Relaxed structures from a DFT study of As on Si's site next to a vacancy of C in SiC (P63mc); 4H polytype, on the C site with 4 Si at 1.88 to 1.90 Å and the Si site with 4 C at 1.89 to 1.90 Å

They can include metastable forms, forms that only their symmetry keeps from distorting, and reference structures, such as a clean host or a free molecule. Many lattices were held, and may come from another functional. Learned potentials proposed many of the starting structures, and made any amorphous part.

A supercell with the defect (1 As, 79 C and 79 Si atoms, charge +1), relaxed in r2SCAN:
159
Lattice="-6.1558 10.6622 0 7.6948 -2.6655 -10.0772 -12.3116 -5.3311 0" pbc="T T T"
Si 0.004 -5.332 -10.073
Si 1.552 -2.669 -10.07
Si 4.606 -2.68 -10.074
Si -6.154 0.02 -10.075
Si -3.077 0.002 -10.072
Si 0.001 0.012 -10.07
Si -7.677 2.658 -10.076
Si 1.52 2.661 -10.07
Si -0.003 5.329 -10.068
Si 3.075 5.332 -10.075
Si -4.601 2.674 -9.981
Si -1.55 2.668 -9.977
Si -3.08 5.321 -9.979
C -6.158 -5.334 -8.199
C -3.074 -5.332 -8.198
C -7.698 -2.661 -8.196
C -4.617 -2.662 -8.198
C -1.536 -2.663 -8.193
C 1.54 -2.669 -8.186
C 4.615 -2.674 -8.192
C -9.234 0.002 -8.189
C -6.155 0.007 -8.193
C -3.076 0.007 -8.188
C -0.004 0.004 -8.186
C 3.073 0.001 -8.195
C -10.771 2.663 -8.195
C -7.687 2.665 -8.193
C 1.532 2.668 -8.186
C -6.149 5.331 -8.188
C -0.003 5.329 -8.182
C -4.617 2.666 -8.131
C -1.536 2.664 -8.128
C -3.078 5.333 -8.129
Si -4.617 -6.222 -7.575
Si -6.159 -3.553 -7.576
Si -3.077 -3.553 -7.574
Si -0.002 -3.553 -7.555
Si -7.695 -0.887 -7.561
Si -4.618 -0.883 -7.567
Si -1.541 -0.89 -7.555
Si 1.537 -0.888 -7.558
Si 4.611 -0.891 -7.573
Si -9.233 1.778 -7.56
Si 3.077 1.779 -7.561
Si -7.69 4.441 -7.566
Si 1.54 4.445 -7.552
Si 0.002 7.109 -7.556
Si -6.167 1.771 -7.537
Si -3.078 1.767 -7.517
Si 0.011 1.771 -7.533
Si -4.625 4.448 -7.517
Si -1.53 4.448 -7.516
Si -3.078 7.121 -7.535
C -7.706 -6.225 -5.688
C -9.235 -3.553 -5.667
C -6.16 -3.552 -5.687
C -3.076 -3.552 -5.684
C -10.773 -0.888 -5.66
C -7.695 -0.888 -5.666
C -4.618 -0.876 -5.681
C -1.541 -0.888 -5.661
C 1.536 -0.888 -5.663
C -12.313 1.778 -5.662
C -9.234 1.778 -5.666
C -10.773 4.44 -5.686
C -7.686 4.437 -5.682
C -6.157 7.108 -5.661
C -6.161 1.776 -5.649
C -3.078 1.776 -5.638
C 0.003 1.775 -5.647
C -4.619 4.444 -5.638
C -1.538 4.445 -5.637
C -3.08 7.113 -5.648
Si -6.164 -5.336 -5.096
Si -7.693 -2.666 -5.05
Si -4.618 -2.658 -5.093
Si -9.228 5.328 -5.092
Si -10.769 -2.664 -5.034
Si -1.541 -2.667 -5.046
Si -12.307 0.004 -5.029
Si -9.232 0.001 -5.041
Si -6.157 -0.002 -5.039
Si -3.08 -0.005 -5.034
Si 0 -0.002 -5.033
Si 3.078 0 -5.047
Si -13.849 2.67 -5.04
Si -10.772 2.668 -5.048
Si -7.698 2.668 -5.039
Si -4.621 2.664 -5.024
Si -1.536 2.664 -5.022
Si -6.161 5.333 -5.034
Si -3.078 5.336 -5.022
Si -4.62 8 -5.034
C -9.232 -5.332 -3.153
C -7.69 -2.669 -3.156
C -4.617 -2.615 -3.229
C -9.232 0 -3.151
C -10.772 2.67 -3.154
C -12.358 5.303 -3.232
C -9.189 5.304 -3.228
C -7.7 7.993 -3.152
C -10.769 -2.666 -3.148
C -12.309 0.002 -3.144
C -6.155 -0.002 -3.146
C -3.079 -0.005 -3.144
C 0 -0.004 -3.146
C -13.85 2.668 -3.149
C -7.697 2.666 -3.147
C -4.619 2.664 -3.139
C -1.538 2.663 -3.139
C -6.161 5.331 -3.144
C -3.079 5.333 -3.139
C -4.62 7.997 -3.147
Si -10.77 -4.444 -2.522
Si -7.693 -4.444 -2.535
Si -12.308 -1.778 -2.517
Si -9.23 -1.778 -2.522
Si -6.154 -1.779 -2.534
Si -3.08 -1.781 -2.531
Si -13.849 0.891 -2.518
Si -10.77 0.89 -2.52
Si -7.694 0.887 -2.522
Si -4.617 0.887 -2.517
Si -1.537 0.884 -2.517
Si -15.39 3.554 -2.522
Si -12.311 3.556 -2.533
Si -9.234 3.555 -2.532
Si -6.158 3.554 -2.517
Si -3.077 3.554 -2.514
As -10.775 6.216 -2.494
Si -7.699 6.218 -2.529
Si -4.62 6.221 -2.516
Si -6.158 8.882 -2.518
C -10.754 -4.446 -0.627
C -12.31 -1.781 -0.625
C -9.224 -1.779 -0.626
C -6.133 -1.823 -0.628
C -13.845 0.905 -0.625
C -10.77 0.894 -0.625
C -7.693 0.889 -0.625
C -4.615 0.884 -0.623
C -1.542 0.87 -0.624
C -15.386 3.556 -0.628
C -12.279 3.6 -0.627
C -9.264 3.593 -0.629
C -6.163 3.557 -0.623
C -3.078 3.558 -0.623
C -13.792 6.224 -0.629
C -7.752 6.223 -0.624
C -4.636 6.222 -0.623
C -9.258 8.833 -0.627
C -6.162 8.879 -0.623
Si -10.768 -2.667 -0.005
Si -12.312 0.001 -0.004
Si -9.232 0 0
Si -4.618 2.669 -0.001
Si -1.542 2.659 -0.005
Si -3.084 5.339 -0.002
Si -6.149 10.656 -0.002

A supercell with the defect (1 As, 159 C and 159 Si atoms, charge +1), relaxed in r2SCAN:
319
Lattice="-6.1558 -10.6622 10.0772 6.1558 10.6622 10.0772 -12.3116 5.3311 10.0772" pbc="T T T"
C -0.002 -0.002 1.881
Si -1.545 -0.893 2.506
Si -0.003 1.778 2.503
C -3.078 -3.555 4.414
C -1.55 -0.895 4.393
C -3.079 1.777 4.413
C -0.003 1.779 4.394
Si -3.076 -5.329 5.043
Si -1.539 -2.665 5.033
Si -3.078 0 5.032
Si -0.008 -0.005 4.985
Si -4.617 2.666 5.037
Si -1.538 2.666 5.029
Si 1.539 2.674 4.987
C -0.047 -0.028 6.848
C -3.076 -5.33 6.93
C -4.616 -2.666 6.926
C -1.539 -2.665 6.927
C -6.155 0 6.927
C -3.077 -0.001 6.926
C -7.695 2.665 6.929
C -4.615 2.665 6.926
C -1.534 2.663 6.923
C 1.539 2.719 6.85
C 0 5.33 6.927
C 3.077 5.33 6.928
Si -1.539 0.887 7.543
Si 0 3.554 7.544
Si -4.617 -4.443 7.558
Si -6.156 -1.777 7.557
Si -3.079 -1.778 7.555
Si -7.695 0.888 7.558
Si -4.616 0.889 7.555
Si -6.156 3.554 7.558
Si -3.077 3.553 7.556
Si -1.54 6.219 7.556
Si 1.539 6.22 7.557
C -1.483 0.894 9.448
C 0.022 3.507 9.449
C -6.157 -7.107 9.452
C -7.7 -4.441 9.452
C -4.616 -4.44 9.452
C -6.154 -1.776 9.453
C -3.072 -1.773 9.451
C -7.69 0.887 9.453
C -4.599 0.889 9.452
C -9.233 3.552 9.453
C -6.153 3.553 9.453
C -3.07 3.551 9.453
C -4.614 6.219 9.453
C -1.531 6.206 9.453
C 1.539 6.214 9.452
C 3.077 8.883 9.452
Si -4.617 -7.995 10.073
Si -6.158 -5.33 10.075
Si -3.076 -5.325 10.076
Si -7.695 -2.665 10.078
Si -4.617 -2.665 10.077
Si -1.537 -2.649 10.081
Si -9.232 -0.001 10.078
Si -6.15 0 10.077
Si -3.062 -0.005 10.08
Si -10.773 2.663 10.075
Si -7.693 2.664 10.076
Si -4.614 2.667 10.078
Si -1.536 2.665 10.082
Si -9.233 5.33 10.074
Si -6.154 5.331 10.076
Si -3.077 5.33 10.078
Si 0.012 5.323 10.081
Si 3.065 5.321 10.082
Si -1.536 7.994 10.078
Si 1.539 7.998 10.077
Si 4.613 7.99 10.075
C -7.698 -7.995 11.961
C -4.617 -7.994 11.959
C -9.236 -5.33 11.965
C -6.158 -5.329 11.962
C -10.774 -2.665 11.966
C -7.694 -2.665 11.966
C -4.615 -2.665 11.965
C -1.535 -2.661 11.966
C -9.233 0 11.966
C -6.154 0 11.965
C -3.072 0.001 11.965
C -0.001 -0.001 12.02
C -10.773 2.663 11.962
C -7.694 2.663 11.962
C -4.615 2.666 11.965
C -1.535 2.663 11.969
C 1.539 2.668 12.021
C -9.231 5.33 11.96
C -6.153 5.332 11.962
C -3.077 5.33 11.966
C 0.002 5.326 11.966
C -7.692 7.999 11.962
C -4.616 7.997 11.966
C -1.539 7.995 11.965
C 1.539 7.995 11.965
C 3.075 10.663 11.961
Si -9.234 -8.885 12.594
Si -7.695 -6.219 12.595
Si -4.617 -6.212 12.585
Si -9.233 -3.553 12.598
Si -6.156 -3.554 12.597
Si -3.078 -3.555 12.596
Si -10.772 -0.888 12.598
Si -7.694 -0.888 12.597
Si -4.618 -0.889 12.596
Si -1.55 -0.895 12.616
Si -12.311 1.777 12.595
Si -9.233 1.777 12.595
Si -6.156 1.777 12.597
Si -3.08 1.778 12.6
Si -0.009 1.783 12.634
Si -10.773 4.44 12.581
Si -7.689 4.439 12.586
Si -4.617 4.443 12.598
Si -1.541 4.444 12.6
Si 1.539 4.457 12.617
Si -9.231 7.11 12.582
Si -6.156 7.108 12.596
Si -3.078 7.109 12.598
Si -0.001 7.11 12.597
Si 3.079 7.109 12.596
Si -4.617 9.773 12.598
Si -1.539 9.774 12.598
Si 1.539 9.774 12.596
C -10.773 -6.219 14.491
C -7.695 -6.219 14.491
C -4.617 -6.208 14.473
C -12.312 -3.554 14.494
C -9.234 -3.554 14.492
C -6.156 -3.553 14.492
C -3.077 -3.554 14.492
C -13.851 -0.888 14.494
C -10.773 -0.889 14.493
C -7.695 -0.888 14.492
C -4.617 -0.888 14.491
C -1.543 -0.891 14.502
C -12.312 1.777 14.491
C -9.233 1.777 14.491
C -6.155 1.776 14.492
C -3.078 1.777 14.493
C -0.002 1.778 14.512
C -10.773 4.439 14.472
C -7.685 4.437 14.473
C -4.616 4.443 14.493
C -1.539 4.443 14.493
C 1.539 4.447 14.503
C -9.231 7.11 14.473
C -6.156 7.108 14.492
C -3.078 7.108 14.492
C -0.001 7.108 14.491
C -7.695 9.774 14.492
C -4.617 9.774 14.492
C -1.539 9.774 14.492
C 1.538 9.774 14.492
C 0 12.439 14.491
Si -12.308 -5.331 15.12
Si -9.234 -5.33 15.115
Si -6.155 -5.33 15.11
Si -3.078 -5.331 15.111
Si -13.846 -2.663 15.124
Si -10.772 -2.665 15.116
Si -7.695 -2.665 15.116
Si -4.617 -2.666 15.114
Si -1.54 -2.669 15.12
Si -12.311 0 15.116
Si -9.233 0 15.115
Si -6.156 0 15.115
Si -3.081 0.001 15.119
Si -0.004 -0.002 15.128
Si -10.773 2.666 15.107
Si -7.694 2.666 15.111
Si -4.618 2.666 15.116
Si -1.543 2.668 15.123
Si 1.539 2.669 15.128
Si -9.226 5.327 15.064
Si -6.156 5.33 15.112
Si -3.079 5.332 15.117
Si -0.002 5.334 15.12
Si -7.696 7.996 15.109
Si -4.617 7.997 15.116
Si -1.54 7.997 15.116
Si 1.539 7.997 15.114
Si -6.156 10.661 15.116
Si -3.078 10.661 15.116
Si -0.001 10.662 15.116
C -9.188 5.304 16.928
C -12.311 -5.331 17.006
C -9.233 -5.333 17.004
C -13.849 -2.664 17.008
C -10.773 -2.666 17.004
C -7.695 -2.666 17.005
C -4.617 -2.667 17.004
C -1.539 -2.668 17.007
C -12.31 0.002 17.005
C -9.234 0.001 17.005
C -6.156 0 17.005
C -3.079 0 17.006
C -0.001 -0.001 17.01
C -10.773 2.671 17.001
C -7.695 2.666 17.005
C -4.618 2.666 17.005
C -1.541 2.666 17.007
C 1.539 2.667 17.01
C -6.158 5.331 17.006
C -3.08 5.331 17.005
C -0.001 5.331 17.006
C -7.7 7.994 17.003
C -4.619 7.996 17.005
C -1.539 7.997 17.004
C -6.157 10.66 17.005
C -3.078 10.662 17.004
C -4.617 13.326 17.008
Si -13.849 -4.442 17.638
Si -10.772 -4.443 17.636
Si -15.388 -1.776 17.638
Si -12.31 -1.776 17.637
Si -9.234 -1.778 17.635
Si -6.156 -1.778 17.634
Si -3.078 -1.778 17.635
Si -13.849 0.889 17.634
Si -10.772 0.89 17.634
Si -7.695 0.887 17.634
Si -4.617 0.888 17.635
Si -1.541 0.889 17.637
Si -12.313 3.554 17.621
Si -9.233 3.553 17.622
Si -6.156 3.553 17.634
Si -3.079 3.555 17.636
Si -0.001 3.555 17.637
Si -7.696 6.218 17.623
Si -4.618 6.22 17.635
Si -1.54 6.22 17.635
Si -9.235 8.884 17.623
Si -6.157 8.884 17.635
Si -3.078 8.885 17.635
Si -7.694 11.548 17.635
Si -4.616 11.549 17.637
Si -3.078 14.215 17.638
As -10.774 6.218 17.662
C -16.929 -4.443 19.53
C -13.849 -4.442 19.531
C -15.386 -1.772 19.53
C -12.31 -1.774 19.531
C -9.232 -1.778 19.53
C -6.156 -1.776 19.53
C -13.841 0.904 19.529
C -10.772 0.896 19.531
C -7.702 0.902 19.53
C -4.619 0.891 19.529
C -1.54 0.889 19.529
C -12.28 3.598 19.526
C -9.265 3.596 19.527
C -6.162 3.557 19.53
C -3.082 3.556 19.529
C -7.75 6.224 19.528
C -4.635 6.22 19.531
C -9.256 8.835 19.527
C -6.163 8.88 19.532
C -3.08 8.884 19.53
C -7.703 11.533 19.53
C -4.618 11.547 19.53
C -6.158 14.211 19.53
Si -0.002 -0.001 20.15
Si -13.849 -2.664 20.153
Si -10.772 -2.666 20.155
Si -12.31 0.002 20.156
Si -9.234 0 20.155
Si -6.157 0.004 20.155
Si -3.079 0.001 20.151
Si -10.773 2.667 20.161
Si -7.696 2.68 20.159
Si -4.617 2.666 20.155
Si -1.54 2.667 20.151
Si -12.3 5.337 20.248
Si -6.171 5.325 20.16
Si -3.084 5.331 20.155
Si -10.773 7.987 20.25
Si -7.697 7.995 20.162
Si -4.618 7.997 20.156
Si -6.156 10.659 20.156
Si -9.242 5.334 20.251
C -15.386 0.003 22.039
C -12.311 0.002 22.043
C -9.234 0.001 22.043
C -6.157 0 22.042
C -10.773 2.67 22.047
C -7.698 2.669 22.044
C -4.619 2.667 22.042
C -6.162 5.332 22.044
C -7.698 7.995 22.048
C -9.235 10.656 22.044
C -6.156 10.661 22.043
C -7.696 13.322 22.038
C -9.232 5.33 22.099
Si -13.85 -0.888 22.673
Si -12.311 1.775 22.677
Si -9.234 1.775 22.678
Si -6.155 1.776 22.674
Si -10.773 4.432 22.712
Si -7.683 4.435 22.695
Si -4.615 4.443 22.674
Si -9.224 7.114 22.712
Si -6.154 7.11 22.678
Si -7.692 9.775 22.678
C -12.312 1.777 24.57
C -9.234 1.777 24.57
C -10.773 4.44 24.59
C -7.691 4.44 24.58
C -9.232 7.109 24.59
Si -10.773 2.66 25.201
Si -7.694 2.662 25.197
Si -9.231 5.329 25.206
C -9.233 5.331 27.087
Si -12.312 3.552 27.714
Si -10.773 6.219 27.715

A supercell with the defect (1 As, 160 C and 159 Si atoms, charge +1), relaxed in r2SCAN:
320
Lattice="-6.1558 -10.6622 10.0772 6.1558 10.6622 10.0772 -12.3116 5.3311 10.0772" pbc="T T T"
Si 0 -0.001 -0.001
C 0 0.001 1.889
Si -1.539 -0.889 2.519
Si 0 1.774 2.516
C -3.078 -3.554 4.414
C -1.539 -0.888 4.414
C -3.08 1.778 4.413
C 0 1.778 4.414
Si -3.078 -5.331 5.039
Si -1.539 -2.667 5.039
Si -3.079 -0.004 5.038
Si -1.544 2.636 5.046
Si -4.621 2.664 5.04
C -3.078 -5.331 6.928
C -4.617 -2.666 6.927
C -1.539 -2.665 6.927
C -6.156 0 6.927
C -3.078 0 6.926
C 0 0 6.927
C -7.695 2.666 6.927
C -4.616 2.666 6.927
C -1.539 2.665 6.927
C 1.539 2.666 6.927
C 3.078 5.331 6.927
C 0 5.331 6.968
Si -4.617 -4.443 7.557
Si -6.156 -1.777 7.557
Si -3.078 -1.778 7.558
Si -7.695 0.888 7.558
Si -4.618 0.887 7.558
Si -1.54 0.882 7.561
Si 0 3.526 7.575
Si -6.158 3.553 7.559
Si -3.082 3.551 7.561
Si 1.563 6.233 7.575
C -6.156 -7.108 9.454
C -7.695 -4.443 9.454
C -4.617 -4.442 9.455
C -6.156 -1.777 9.453
C -3.077 -1.776 9.453
C -7.694 0.888 9.453
C -4.617 0.889 9.453
C -1.539 0.889 9.453
C -9.234 3.554 9.454
C -6.155 3.554 9.453
C -3.077 3.554 9.452
C 0 3.554 9.455
C -4.616 6.219 9.453
C -1.538 6.219 9.455
C 1.539 6.219 9.455
C 3.078 8.885 9.453
Si -6.155 -5.331 10.069
Si -7.696 -2.664 10.072
Si -4.615 -2.663 10.071
Si -1.538 -2.665 10.076
Si -9.233 0.001 10.076
Si -6.156 0.001 10.076
Si -3.078 0 10.076
Si 0 -0.001 10.078
Si -10.773 2.665 10.077
Si -7.695 2.666 10.077
Si -4.618 2.665 10.078
Si -1.542 2.664 10.08
Si -9.234 5.33 10.077
Si -6.156 5.331 10.078
Si -3.081 5.33 10.08
Si 0.001 5.331 10.082
Si -1.539 8 10.08
Si 1.54 8 10.08
Si 4.618 7.997 10.078
C -7.695 -7.999 11.964
C -4.617 -7.998 11.964
C -9.236 -5.33 11.964
C -6.156 -5.331 11.973
C -3.076 -5.33 11.965
C -10.772 -2.666 11.966
C -7.696 -2.664 11.964
C -4.615 -2.664 11.964
C -1.539 -2.665 11.966
C -9.234 0 11.966
C -6.156 0 11.966
C -3.078 0 11.965
C 0 0 11.965
C -10.773 2.666 11.966
C -7.695 2.666 11.966
C -4.616 2.665 11.965
C -1.539 2.665 11.965
C 1.539 2.666 11.966
C -9.234 5.331 11.966
C -6.156 5.331 11.966
C -3.078 5.331 11.966
C 0 5.331 11.965
C 3.078 5.331 11.966
C -7.695 7.997 11.966
C -4.617 7.997 11.966
C -1.539 7.996 11.966
C 1.539 7.996 11.965
C 4.617 7.997 11.966
C 3.078 10.662 11.965
Si -9.237 -8.888 12.593
Si -7.703 -6.224 12.567
Si -4.61 -6.224 12.567
Si -9.236 -3.552 12.593
Si -3.075 -3.552 12.593
Si -6.156 -3.545 12.567
Si -10.773 -0.887 12.596
Si -7.695 -0.884 12.593
Si -4.616 -0.884 12.594
Si -1.538 -0.888 12.596
Si -12.311 1.777 12.597
Si -9.234 1.778 12.597
Si -6.156 1.779 12.597
Si -3.078 1.778 12.597
Si 0 1.777 12.597
Si -10.772 4.442 12.596
Si -7.694 4.443 12.597
Si -4.617 4.443 12.597
Si -1.539 4.442 12.598
Si 1.54 4.443 12.598
Si -9.231 7.106 12.594
Si -6.155 7.108 12.597
Si -3.078 7.109 12.597
Si 0 7.109 12.598
Si 3.078 7.108 12.597
Si -4.616 9.774 12.597
Si -1.539 9.774 12.597
Si 1.538 9.774 12.597
C -10.773 -6.221 14.49
C -7.726 -6.237 14.48
C -4.587 -6.236 14.48
C -12.311 -3.554 14.492
C -9.234 -3.554 14.491
C -3.078 -3.553 14.491
C -6.156 -3.519 14.48
C -13.85 -0.888 14.492
C -10.772 -0.889 14.492
C -7.694 -0.887 14.49
C -4.618 -0.886 14.49
C -1.54 -0.888 14.491
C -12.311 1.777 14.492
C -9.233 1.777 14.492
C -6.156 1.777 14.492
C -3.078 1.777 14.492
C 0 1.777 14.492
C -10.773 4.443 14.492
C -7.695 4.443 14.492
C -4.617 4.443 14.492
C -1.539 4.443 14.492
C 1.539 4.443 14.492
C -9.232 7.109 14.49
C -6.156 7.108 14.492
C -3.078 7.108 14.492
C 0 7.108 14.492
C -7.694 9.772 14.49
C -4.617 9.773 14.492
C -1.539 9.774 14.492
C 1.539 9.774 14.492
C 0 12.439 14.492
Si -12.316 -5.33 15.116
Si -9.262 -5.32 15.123
As -6.156 -5.331 15.12
Si -13.852 -2.665 15.116
Si -10.779 -2.662 15.116
Si -7.718 -2.646 15.123
Si -4.594 -2.646 15.123
Si -12.313 0 15.116
Si -9.237 0.003 15.116
Si -6.156 0.004 15.117
Si -3.075 0.004 15.115
Si 0.001 0.001 15.116
Si -10.773 2.665 15.116
Si -7.695 2.666 15.116
Si -4.617 2.667 15.116
Si -1.538 2.666 15.115
Si 1.539 2.666 15.116
Si -12.312 5.324 15.117
Si -9.233 5.327 15.117
Si -6.155 5.331 15.116
Si -3.078 5.331 15.116
Si 0 5.331 15.115
Si -10.768 7.967 15.124
Si -7.691 7.995 15.117
Si -4.616 7.996 15.116
Si -1.539 7.997 15.116
Si 1.539 7.996 15.115
Si -9.205 10.673 15.123
Si -6.151 10.663 15.116
Si -3.077 10.662 15.116
Si -0.001 10.662 15.116
C -12.311 -5.331 17.004
C -9.234 -5.331 17.004
C -13.85 -2.665 17.004
C -10.772 -2.666 17.004
C -7.694 -2.666 17.004
C -4.617 -2.666 17.004
C -1.539 -2.666 17.004
C -12.311 0 17.004
C -9.233 0 17.004
C -6.156 -0.001 17.004
C -3.078 0 17.004
C -0.001 0 17.004
C -10.772 2.666 17.004
C -7.695 2.666 17.004
C -4.617 2.665 17.004
C -1.539 2.665 17.005
C 1.539 2.665 17.005
C -9.234 5.332 17.004
C -6.156 5.331 17.004
C -3.078 5.331 17.005
C 0 5.331 17.005
C -7.695 7.997 17.004
C -4.617 7.997 17.004
C -1.539 7.996 17.005
C -6.156 10.662 17.004
C -3.078 10.662 17.004
C -4.617 13.328 17.004
Si -13.852 -4.442 17.636
Si -10.779 -4.441 17.638
Si -15.39 -1.777 17.634
Si -12.313 -1.776 17.636
Si -9.239 -1.773 17.638
Si -6.155 -1.772 17.638
Si -3.072 -1.773 17.638
Si -13.851 0.888 17.635
Si -10.773 0.889 17.636
Si -7.695 0.89 17.636
Si -4.616 0.89 17.636
Si -1.538 0.889 17.635
Si -12.312 3.552 17.636
Si -9.234 3.553 17.636
Si -6.156 3.554 17.635
Si -3.078 3.554 17.634
Si 0 3.554 17.634
Si -10.772 6.213 17.638
Si -7.694 6.219 17.636
Si -4.617 6.219 17.635
Si -1.539 6.219 17.633
Si -9.229 8.883 17.639
Si -6.154 8.885 17.636
Si -3.078 8.885 17.635
Si -7.688 11.553 17.638
Si -4.616 11.551 17.636
Si -3.078 14.217 17.636
Si -7.718 -4.429 17.652
C -16.929 -4.443 19.53
C -13.85 -4.443 19.531
C -15.39 -1.777 19.531
C -12.311 -1.777 19.531
C -9.233 -1.777 19.53
C -6.155 -1.777 19.53
C -13.85 0.889 19.53
C -10.772 0.888 19.531
C -7.694 0.888 19.53
C -4.617 0.888 19.53
C -1.539 0.888 19.53
C -12.312 3.554 19.53
C -9.234 3.554 19.531
C -6.155 3.554 19.53
C -3.078 3.554 19.53
C -10.773 6.22 19.53
C -7.695 6.22 19.53
C -4.617 6.22 19.53
C -9.234 8.885 19.53
C -6.156 8.885 19.531
C -3.078 8.885 19.53
C -7.695 11.55 19.53
C -4.617 11.551 19.531
C -6.156 14.216 19.53
Si -16.928 -2.668 20.149
Si -15.388 0 20.149
Si -1.54 2.664 20.149
Si -3.08 5.332 20.149
Si -13.85 -2.666 20.154
Si -10.773 -2.665 20.155
Si -12.311 0 20.154
Si -9.233 0.001 20.155
Si -6.156 0.002 20.155
Si -3.078 0.001 20.154
Si -10.773 2.665 20.155
Si -7.694 2.666 20.154
Si -4.618 2.666 20.153
Si -9.233 5.33 20.155
Si -6.156 5.331 20.154
Si -10.77 7.995 20.158
Si -7.694 7.996 20.155
Si -4.617 7.997 20.153
Si -9.231 10.661 20.158
Si -6.155 10.662 20.155
C -12.312 0 22.043
C -9.234 0 22.043
C -6.155 0 22.043
C -10.773 2.666 22.043
C -7.695 2.666 22.043
C -4.617 2.665 22.043
C -9.234 5.331 22.043
C -6.156 5.332 22.043
C -7.695 7.997 22.043
C -6.156 10.662 22.043
Si -13.847 -0.889 22.671
Si -12.311 1.778 22.673
Si -9.234 1.777 22.674
Si -6.157 1.777 22.674
Si -10.772 4.443 22.674
Si -7.696 4.442 22.674
Si -4.621 4.442 22.671
Si -9.234 7.108 22.674
Si -6.157 7.109 22.674
Si -7.694 9.774 22.674
C -12.312 1.777 24.569
C -9.234 1.777 24.569
C -10.773 4.442 24.569
C -7.694 4.442 24.569
C -9.234 7.108 24.569
Si -13.844 2.669 25.194
Si -10.772 2.666 25.193
Si -7.695 2.665 25.193
Si -9.234 5.331 25.193
C -9.234 5.331 27.082
Si -12.31 3.555 27.713
Si -10.773 6.219 27.712
